Relaxed structures from a DFT study of interstitial B at the 30° Shockley partial in Si (Fd-3m)

They can include metastable forms and reference structures, such as a clean host or a free molecule. Learned potentials proposed many of the starting structures, and made any amorphous part.

The defect in the dipole's cell (BSi576, charge +1), relaxed in r2SCAN:
577
Lattice="20.5541 -18.8822 0.9265 19.5229 18.8822 -0.7957 0 0 15.3992" pbc="T T T"
Si 11.992 9.029 -0.314
Si 27.564 9.831 -0.267
Si 25.377 6.676 -0.171
Si 25.36 9.025 -0.184
Si 14.233 9.806 -0.203
Si 14.261 12.173 -0.185
Si 16.549 3.532 -0.08
Si 23.224 3.534 -0.061
Si 16.498 5.887 -0.149
Si 23.169 5.886 -0.12
Si 18.723 6.667 -0.12
Si 18.706 9.023 -0.138
Si 20.929 9.807 -0.134
Si 20.94 12.163 -0.109
Si 16.503 12.948 -0.119
Si 23.158 12.951 -0.135
Si 23.195 15.307 -0.071
Si 21.017 2.741 -0.038
Si 16.565 15.307 -0.049
Si 18.806 16.105 -0.024
Si 12.379 -0.41 0.141
Si 18.916 -0.397 0.09
Si 14.55 0.389 0.071
Si 21.122 0.388 0.076
Si 12.422 -2.778 0.264
Si 25.772 -2.736 0.269
Si 28.091 -6.658 0.409
Si 10.288 -6.033 0.431
Si 10.284 -3.725 0.433
Si 30.327 -5.838 0.513
Si 30.338 -3.442 0.452
Si 8.047 -6.721 0.552
Si 5.878 -2.771 0.666
Si 32.629 -2.772 0.788
Si 5.953 -0.39 0.843
Si 3.788 0.411 0.933
Si 33.036 -0.45 1.089
Si 39.554 -0.409 1.062
Si 37.362 0.395 1.108
Si 4.064 2.765 1.157
Si 6.332 3.53 1.24
Si 31.009 0.667 1.29
Si 6.376 5.894 1.318
Si 33.13 3.595 1.386
Si 33.127 5.944 1.454
Si 8.625 6.646 1.519
Si 30.876 2.977 1.555
Si 28.692 6.73 1.608
Si 28.685 9.066 1.632
Si 10.874 9.838 1.584
Si 9.186 -0.623 1.714
Si 10.949 2.694 1.68
Si 13.135 5.879 1.683
Si 26.5 5.905 1.745
Si 15.357 9.028 1.736
Si 13.173 3.516 1.764
Si 26.541 3.552 1.804
Si 19.84 5.881 1.814
Si 15.366 6.666 1.76
Si 22.057 6.666 1.805
Si 22.036 9.018 1.788
Si 17.589 9.807 1.783
Si 24.251 9.802 1.75
Si 17.609 12.166 1.809
Si 24.254 12.15 1.772
Si 19.837 12.952 1.825
Si 17.678 2.743 1.867
Si 24.346 2.748 1.865
Si 19.895 3.527 1.875
Si 19.889 15.309 1.894
Si 22.114 16.107 1.878
Si 15.597 -0.4 2.044
Si 22.277 -0.401 1.991
Si 11.246 0.368 2.037
Si 17.802 0.391 2.01
Si 24.484 0.396 1.962
Si 17.965 -16.117 2.081
Si 20.191 -15.318 2.069
Si 20.24 -12.961 2.143
Si 20.179 -3.536 2.118
Si 15.726 -2.754 2.129
Si 22.398 -2.753 2.128
Si 28.884 -0.382 2.053
Si 15.821 -12.162 2.188
Si 22.47 -12.176 2.163
Si 15.819 -9.81 2.22
Si 22.488 -9.815 2.195
Si 18.037 -9.028 2.187
Si 24.722 -9.036 2.246
Si 18.015 -6.674 2.178
Si 24.714 -6.671 2.228
Si 13.571 -5.904 2.239
Si 20.233 -5.891 2.171
Si 13.528 -3.551 2.191
Si 26.916 -3.514 2.236
Si 11.387 -9.062 2.342
Si 26.95 -5.884 2.31
Si 9.17 -2.883 2.324
Si 29.164 -2.724 2.339
Si 29.199 -9.853 2.406
Si 11.376 -6.724 2.366
Si 31.448 -6.66 2.474
Si 6.941 -5.953 2.496
Si 6.961 -3.615 2.541
Si 33.698 -5.913 2.658
Si 33.749 -3.548 2.734
Si 7.256 0.367 2.692
Si 36.013 -2.775 2.807
Si 2.72 -0.407 2.852
Si 0.531 0.399 2.901
Si 36.243 -0.413 3.015
Si 34.057 0.397 3.082
B 30.556 0.501 3.111
Si 7.477 2.707 3.148
Si 34.174 2.767 3.289
Si 32.028 6.705 3.408
Si 9.747 3.432 3.536
Si 29.788 3.667 3.548
Si 9.752 5.824 3.478
Si 29.794 5.994 3.522
Si 11.992 9.028 3.536
Si 11.987 6.647 3.58
Si 14.23 9.811 3.649
Si 27.578 9.817 3.582
Si 14.317 2.735 3.73
Si 27.637 2.777 3.741
Si 16.493 5.882 3.701
Si 23.178 5.884 3.728
Si 18.719 6.664 3.73
Si 25.387 6.678 3.678
Si 18.706 9.021 3.71
Si 25.366 9.028 3.665
Si 20.929 9.807 3.715
Si 14.253 12.18 3.672
Si 20.946 12.164 3.738
Si 16.495 12.952 3.734
Si 23.167 12.952 3.712
Si 21.023 2.741 3.809
Si 16.543 3.525 3.771
Si 23.23 3.531 3.787
Si 16.549 15.312 3.808
Si 23.217 15.309 3.773
Si 18.788 16.105 3.83
Si 18.956 -0.398 3.925
Si 25.531 -0.399 3.935
Si 21.16 0.388 3.91
Si 21.276 -16.115 3.986
Si 16.871 -15.318 4.026
Si 23.518 -15.321 4.015
Si 19.056 -2.751 4.032
Si 12.227 -0.428 4.046
Si 14.44 0.386 3.951
Si 27.71 0.423 3.954
Si 16.909 -12.961 4.099
Si 23.574 -12.962 4.091
Si 19.132 -12.174 4.076
Si 19.142 -9.817 4.109
Si 21.367 -9.035 4.116
Si 21.349 -6.678 4.105
Si 16.902 -5.894 4.104
Si 23.576 -5.899 4.137
Si 16.848 -3.541 4.053
Si 23.526 -3.543 4.075
Si 12.416 -2.774 4.121
Si 25.748 -2.748 4.124
Si 25.817 -12.188 4.159
Si 12.508 -9.841 4.234
Si 25.841 -9.821 4.185
Si 14.712 -9.033 4.157
Si 14.692 -6.682 4.151
Si 28.082 -9.044 4.304
Si 28.089 -6.664 4.263
Si 10.245 -5.913 4.288
Si 10.226 -3.552 4.296
Si 30.346 -3.464 4.331
Si 8.045 -6.72 4.404
Si 30.328 -5.852 4.368
Si 5.919 -2.79 4.508
Si 6.134 -0.429 4.63
Si 32.626 -2.744 4.657
Si 3.927 0.392 4.736
Si 39.481 -0.408 4.935
Si 32.934 -0.405 4.993
Si 37.282 0.397 4.994
Si 30.807 0.577 5.042
Si 4.083 2.756 4.995
Si 6.346 3.52 5.073
Si 6.384 5.888 5.159
Si 33.128 3.603 5.253
Si 33.13 5.945 5.317
Si 30.916 2.892 5.424
Si 8.63 6.644 5.365
Si 10.874 9.836 5.436
Si 10.923 2.68 5.545
Si 13.126 5.868 5.535
Si 28.698 6.708 5.49
Si 28.689 9.05 5.492
Si 13.158 3.5 5.618
Si 26.496 5.902 5.6
Si 15.36 6.658 5.61
Si 15.355 9.021 5.583
Si 22.036 9.016 5.635
Si 17.588 9.803 5.63
Si 24.251 9.799 5.599
Si 24.25 12.147 5.625
Si 17.683 2.743 5.713
Si 24.333 2.745 5.725
Si 19.898 3.526 5.722
Si 26.527 3.55 5.666
Si 19.843 5.88 5.66
Si 22.059 6.664 5.65
Si 17.612 12.162 5.653
Si 19.841 12.951 5.669
Si 19.896 15.308 5.734
Si 22.123 16.108 5.715
Si 15.632 -0.402 5.848
Si 17.828 0.391 5.83
Si 17.944 -16.118 5.938
Si 20.176 -15.32 5.922
Si 22.244 -0.405 5.867
Si 28.868 -0.404 5.881
Si 24.44 0.392 5.858
Si 20.23 -12.963 5.995
Si 15.82 -12.16 6.041
Si 22.461 -12.177 6.015
Si 22.481 -9.819 6.046
Si 18.035 -9.029 6.039
Si 18.011 -6.675 6.032
Si 20.229 -5.894 6.024
Si 13.534 -3.557 6.038
Si 20.174 -3.539 5.97
Si 15.731 -2.756 5.97
Si 22.39 -2.757 5.981
Si 11.093 0.349 5.986
Si 15.818 -9.81 6.073
Si 24.715 -9.042 6.097
Si 24.705 -6.681 6.078
Si 13.575 -5.91 6.08
Si 26.898 -3.534 6.087
Si 11.388 -9.072 6.164
Si 11.379 -6.734 6.165
Si 26.937 -5.897 6.159
Si 29.132 -2.733 6.185
Si 29.2 -9.856 6.255
Si 31.446 -6.664 6.33
Si 6.936 -5.956 6.349
Si 9.145 -2.873 6.301
Si 6.945 -3.619 6.419
Si 33.691 -5.903 6.517
Si 33.734 -3.534 6.599
Si 2.774 -0.404 6.642
Si 7.097 0.396 6.641
Si 35.996 -2.771 6.668
Si 0.579 0.399 6.701
Si 36.149 -0.406 6.908
Si 9.146 -0.621 6.956
Si 33.941 0.421 7.009
Si 7.45 2.725 7.017
Si 34.163 2.78 7.159
Si 9.745 5.829 7.332
Si 32.024 6.719 7.265
Si 9.733 3.441 7.392
Si 29.827 3.571 7.413
Si 29.819 5.926 7.391
Si 11.984 6.647 7.431
Si 11.993 9.026 7.386
Si 27.567 9.821 7.424
Si 16.499 5.885 7.549
Si 25.379 6.674 7.529
Si 25.361 9.022 7.514
Si 14.233 9.805 7.496
Si 14.261 12.172 7.514
Si 14.331 2.735 7.576
Si 27.642 2.768 7.587
Si 16.55 3.53 7.618
Si 23.219 3.531 7.642
Si 23.17 5.884 7.579
Si 18.724 6.665 7.578
Si 18.707 9.021 7.559
Si 20.929 9.806 7.563
Si 20.941 12.162 7.587
Si 16.503 12.948 7.578
Si 23.159 12.95 7.562
Si 16.564 15.307 7.647
Si 23.196 15.306 7.625
Si 21.014 2.739 7.662
Si 18.805 16.104 7.672
Si 21.285 -16.116 7.826
Si 12.382 -0.411 7.84
Si 18.914 -0.399 7.787
Si 25.577 -0.406 7.785
Si 14.554 0.388 7.77
Si 21.118 0.386 7.774
Si 27.762 0.419 7.762
Si 16.863 -15.317 7.887
Si 23.527 -15.324 7.853
Si 23.578 -12.965 7.934
Si 19.129 -12.175 7.929
Si 16.84 -3.538 7.905
Si 23.521 -3.543 7.927
Si 19.049 -2.752 7.884
Si 16.906 -12.96 7.954
Si 25.821 -12.196 8.004
Si 19.142 -9.818 7.96
Si 25.841 -9.828 8.032
Si 14.706 -9.033 8.009
Si 21.366 -9.035 7.968
Si 14.682 -6.683 8.004
Si 21.349 -6.679 7.955
Si 16.893 -5.892 7.955
Si 23.575 -5.9 7.988
Si 12.424 -2.779 7.963
Si 25.745 -2.755 7.975
Si 12.492 -9.817 8.087
Si 28.084 -6.668 8.113
Si 10.289 -6.036 8.128
Si 10.285 -3.727 8.13
Si 28.081 -9.047 8.153
Si 8.049 -6.728 8.246
Si 30.321 -5.85 8.219
Si 30.326 -3.462 8.176
Si 5.879 -2.769 8.361
Si 32.598 -2.721 8.522
Si 5.956 -0.389 8.535
Si 3.793 0.412 8.622
Si 39.553 -0.41 8.747
Si 37.362 0.397 8.793
Si 32.807 -0.374 8.949
Si 4.065 2.765 8.853
Si 6.333 3.53 8.938
Si 6.376 5.894 9.017
Si 33.113 3.612 9.121
Si 33.132 5.951 9.169
Si 8.625 6.645 9.219
Si 28.689 6.733 9.31
Si 28.684 9.068 9.328
Si 10.875 9.834 9.284
Si 9.186 -0.624 9.411
Si 10.95 2.693 9.38
Si 30.906 2.878 9.36
Si 13.136 5.878 9.382
Si 26.497 5.905 9.447
Si 15.359 9.024 9.432
Si 24.251 9.802 9.448
Si 13.174 3.515 9.463
Si 26.535 3.554 9.511
Si 19.84 5.88 9.513
Si 15.367 6.663 9.458
Si 22.056 6.666 9.503
Si 22.036 9.018 9.486
Si 17.591 9.804 9.48
Si 17.613 12.162 9.503
Si 24.253 12.151 9.47
Si 19.84 12.95 9.521
Si 17.678 2.743 9.567
Si 24.34 2.747 9.569
Si 19.894 3.526 9.575
Si 19.895 15.307 9.588
Si 22.119 16.106 9.573
Si 15.599 -0.4 9.745
Si 22.251 -0.403 9.703
Si 28.82 -0.383 9.715
Si 11.246 0.367 9.735
Si 17.805 0.391 9.711
Si 24.445 0.393 9.684
Si 17.967 -16.117 9.781
Si 20.192 -15.319 9.767
Si 20.239 -12.962 9.842
Si 20.174 -3.538 9.819
Si 15.727 -2.754 9.829
Si 22.39 -2.755 9.831
Si 15.821 -12.155 9.894
Si 22.468 -12.179 9.862
Si 15.821 -9.807 9.923
Si 22.484 -9.82 9.895
Si 18.037 -9.026 9.888
Si 24.717 -9.043 9.946
Si 18.013 -6.673 9.878
Si 24.705 -6.681 9.928
Si 13.571 -5.904 9.938
Si 20.23 -5.892 9.872
Si 13.528 -3.551 9.89
Si 26.897 -3.533 9.937
Si 11.386 -9.061 10.041
Si 26.936 -5.895 10.01
Si 9.17 -2.883 10.022
Si 29.121 -2.713 10.027
Si 30.887 0.617 9.97
Si 29.2 -9.855 10.106
Si 11.375 -6.723 10.065
Si 31.452 -6.666 10.173
Si 6.94 -5.951 10.188
Si 6.96 -3.613 10.236
Si 33.702 -5.912 10.354
Si 33.751 -3.548 10.422
Si 7.255 0.366 10.39
Si 36.018 -2.779 10.503
Si 2.734 -0.407 10.539
Si 0.55 0.401 10.581
Si 36.297 -0.423 10.708
Si 34.133 0.388 10.778
Si 7.477 2.706 10.847
Si 34.203 2.766 10.989
Si 32.027 6.723 11.113
Si 9.747 3.432 11.236
Si 29.788 3.728 11.244
Si 9.752 5.823 11.178
Si 29.785 6.037 11.236
Si 11.993 9.026 11.236
Si 11.987 6.646 11.28
Si 14.233 9.804 11.345
Si 27.571 9.833 11.272
Si 14.317 2.736 11.431
Si 27.652 2.775 11.431
Si 16.494 5.883 11.401
Si 23.175 5.887 11.428
Si 18.719 6.665 11.43
Si 25.383 6.682 11.377
Si 18.706 9.022 11.409
Si 25.364 9.032 11.364
Si 20.93 9.808 11.414
Si 14.261 12.17 11.361
Si 20.946 12.165 11.437
Si 16.502 12.945 11.429
Si 23.168 12.952 11.411
Si 21.022 2.742 11.511
Si 16.543 3.525 11.471
Si 23.227 3.534 11.488
Si 16.563 15.302 11.496
Si 23.217 15.31 11.473
Si 18.8 16.102 11.524
Si 18.953 -0.396 11.634
Si 25.524 -0.399 11.642
Si 21.155 0.39 11.624
Si 27.694 0.409 11.601
Si 21.283 -16.114 11.682
Si 16.887 -15.312 11.729
Si 23.522 -15.32 11.713
Si 19.057 -2.749 11.734
Si 12.227 -0.428 11.746
Si 14.44 0.386 11.651
Si 16.919 -12.955 11.799
Si 23.576 -12.961 11.79
Si 19.138 -12.17 11.776
Si 19.145 -9.814 11.809
Si 21.369 -9.033 11.817
Si 21.349 -6.676 11.806
Si 16.903 -5.89 11.804
Si 23.575 -5.898 11.838
Si 16.849 -3.538 11.755
Si 23.523 -3.542 11.777
Si 12.416 -2.773 11.82
Si 25.743 -2.746 11.824
Si 25.818 -12.187 11.859
Si 12.509 -9.828 11.936
Si 25.843 -9.82 11.884
Si 14.714 -9.025 11.857
Si 14.693 -6.677 11.852
Si 28.083 -9.042 12.003
Si 28.092 -6.662 11.96
Si 10.244 -5.91 11.986
Si 10.225 -3.55 11.995
Si 30.347 -3.456 12.004
Si 8.041 -6.708 12.098
Si 30.331 -5.844 12.058
Si 5.919 -2.791 12.206
Si 32.637 -2.743 12.341
Si 6.132 -0.429 12.33
Si 3.924 0.392 12.436
Si 30.95 0.62 12.439
Si 39.535 -0.412 12.621
Si 33.008 -0.411 12.669
Si 37.359 0.398 12.661
Si 4.084 2.756 12.695
Si 6.347 3.52 12.773
Si 33.14 3.62 12.935
Si 6.385 5.888 12.859
Si 33.144 5.958 13.011
Si 30.938 2.883 13.069
Si 8.63 6.645 13.065
Si 10.875 9.84 13.133
Si 10.922 2.68 13.245
Si 13.126 5.868 13.236
Si 28.675 6.766 13.175
Si 28.678 9.092 13.188
Si 13.158 3.5 13.318
Si 26.534 3.555 13.348
Si 26.493 5.909 13.298
Si 15.36 6.659 13.31
Si 15.356 9.022 13.284
Si 22.035 9.019 13.336
Si 17.589 9.803 13.331
Si 24.249 9.802 13.3
Si 24.249 12.149 13.326
Si 29.008 -0.347 13.44
Si 17.683 2.745 13.414
Si 24.34 2.749 13.422
Si 19.898 3.529 13.423
Si 19.842 5.882 13.362
Si 22.057 6.667 13.351
Si 17.613 12.162 13.354
Si 19.842 12.951 13.371
Si 19.898 15.308 13.435
Si 22.125 16.108 13.417
Si 17.825 0.393 13.534
Si 17.969 -16.116 13.632
Si 20.192 -15.315 13.621
Si 15.63 -0.4 13.551
Si 22.258 -0.4 13.578
Si 24.459 0.398 13.565
Si 20.24 -12.958 13.694
Si 22.469 -12.171 13.715
Si 15.83 -12.149 13.738
Si 22.488 -9.812 13.745
Si 18.041 -9.022 13.739
Si 18.015 -6.67 13.732
Si 20.233 -5.889 13.725
Si 13.534 -3.553 13.739
Si 20.178 -3.534 13.672
Si 15.731 -2.753 13.671
Si 22.395 -2.752 13.684
Si 11.091 0.349 13.686
Si 15.825 -9.801 13.772
Si 24.722 -9.032 13.797
Si 24.716 -6.668 13.776
Si 13.576 -5.904 13.781
Si 26.922 -3.509 13.778
Si 11.386 -9.059 13.864
Si 11.379 -6.723 13.865
Si 26.951 -5.878 13.855
Si 29.158 -2.685 13.852
Si 29.202 -9.854 13.954
Si 31.449 -6.659 14.022
Si 9.144 -2.872 14.001
Si 6.934 -5.954 14.051
Si 6.943 -3.618 14.12
Si 33.702 -5.918 14.205
Si 33.758 -3.556 14.266
Si 2.779 -0.404 14.349
Si 7.092 0.395 14.345
Si 36.019 -2.781 14.354
Si 0.585 0.399 14.41
Si 36.266 -0.422 14.566
Si 34.097 0.405 14.599
Si 9.142 -0.62 14.658
Si 7.448 2.724 14.718
Si 34.189 2.77 14.824
Si 29.816 3.661 15.017
Si 9.745 5.829 15.032
Si 32.03 6.736 14.952
Si 9.732 3.441 15.092
Si 29.81 5.993 15.053
Si 11.983 6.648 15.131
Si 14.33 2.736 15.277
Si 27.664 2.796 15.272
Si 27.896 0.451 15.391
Si 21.29 -16.115 15.529
Si 25.668 -0.382 15.469
Si 16.88 -15.313 15.577
Si 23.53 -15.323 15.555
Si 16.916 -12.956 15.647
Si 23.581 -12.963 15.635
Si 19.137 -12.169 15.628
Si 16.842 -3.535 15.606
Si 23.541 -3.528 15.625
Si 19.05 -2.75 15.584
Si 25.824 -12.193 15.704
Si 19.148 -9.812 15.659
Si 25.846 -9.823 15.731
Si 14.711 -9.025 15.706
Si 21.373 -9.028 15.667
Si 14.684 -6.676 15.704
Si 21.359 -6.67 15.655
Si 16.895 -5.888 15.655
Si 23.587 -5.888 15.686
Si 12.497 -9.804 15.784
Si 28.085 -9.041 15.852
